Relaxed structures from a DFT study of gaseous InMe(SiH3); name: methyl(silyl)indium

They can include metastable forms and fragments. An ion may have rearranged or come apart. Learned potentials proposed many of the starting structures.

The neutral form of InMe(SiH3) (1 C, 6 H, 1 In and 1 Si atoms, doublet), relaxed in ωB97X-D3(BJ):
9
pbc="F F F"
In -1.059 0.508 -0.128
C 0.043 0.756 -1.986
H 0.962 1.312 -1.782
H 0.318 -0.229 -2.372
H -0.536 1.288 -2.74
Si -0.062 -0.721 1.914
H -0.032 0.209 3.075
H 1.315 -1.264 1.738
H -0.948 -1.859 2.281

The cation of InMe(SiH3) (1 C, 6 H, 1 In and 1 Si atoms, charge +1, singlet), relaxed in ωB97X-D3(BJ):
9
pbc="F F F"
In 0.004 0.071 -0.187
C 0.043 0.818 -2.142
H 0.833 1.565 -2.232
H 0.236 0.001 -2.841
H -0.918 1.277 -2.378
Si -0.044 -0.832 2.18
H -0.248 0.354 3.033
H 1.27 -1.476 2.366
H -1.176 -1.778 2.201

The anion of InMe(SiH3) (1 C, 6 H, 1 In and 1 Si atoms, charge -1, singlet), relaxed in ωB97X-D3(BJ):
9
pbc="F F F"
In 1.244 -1.379 -0.289
C -0.431 -1.23 1.248
H -0.482 -2.116 1.89
H -1.4 -1.111 0.744
H -0.288 -0.347 1.884
Si 0.506 1.08 -1.221
H 0.557 2.189 -0.19
H -0.933 1.18 -1.685
H 1.227 1.734 -2.382
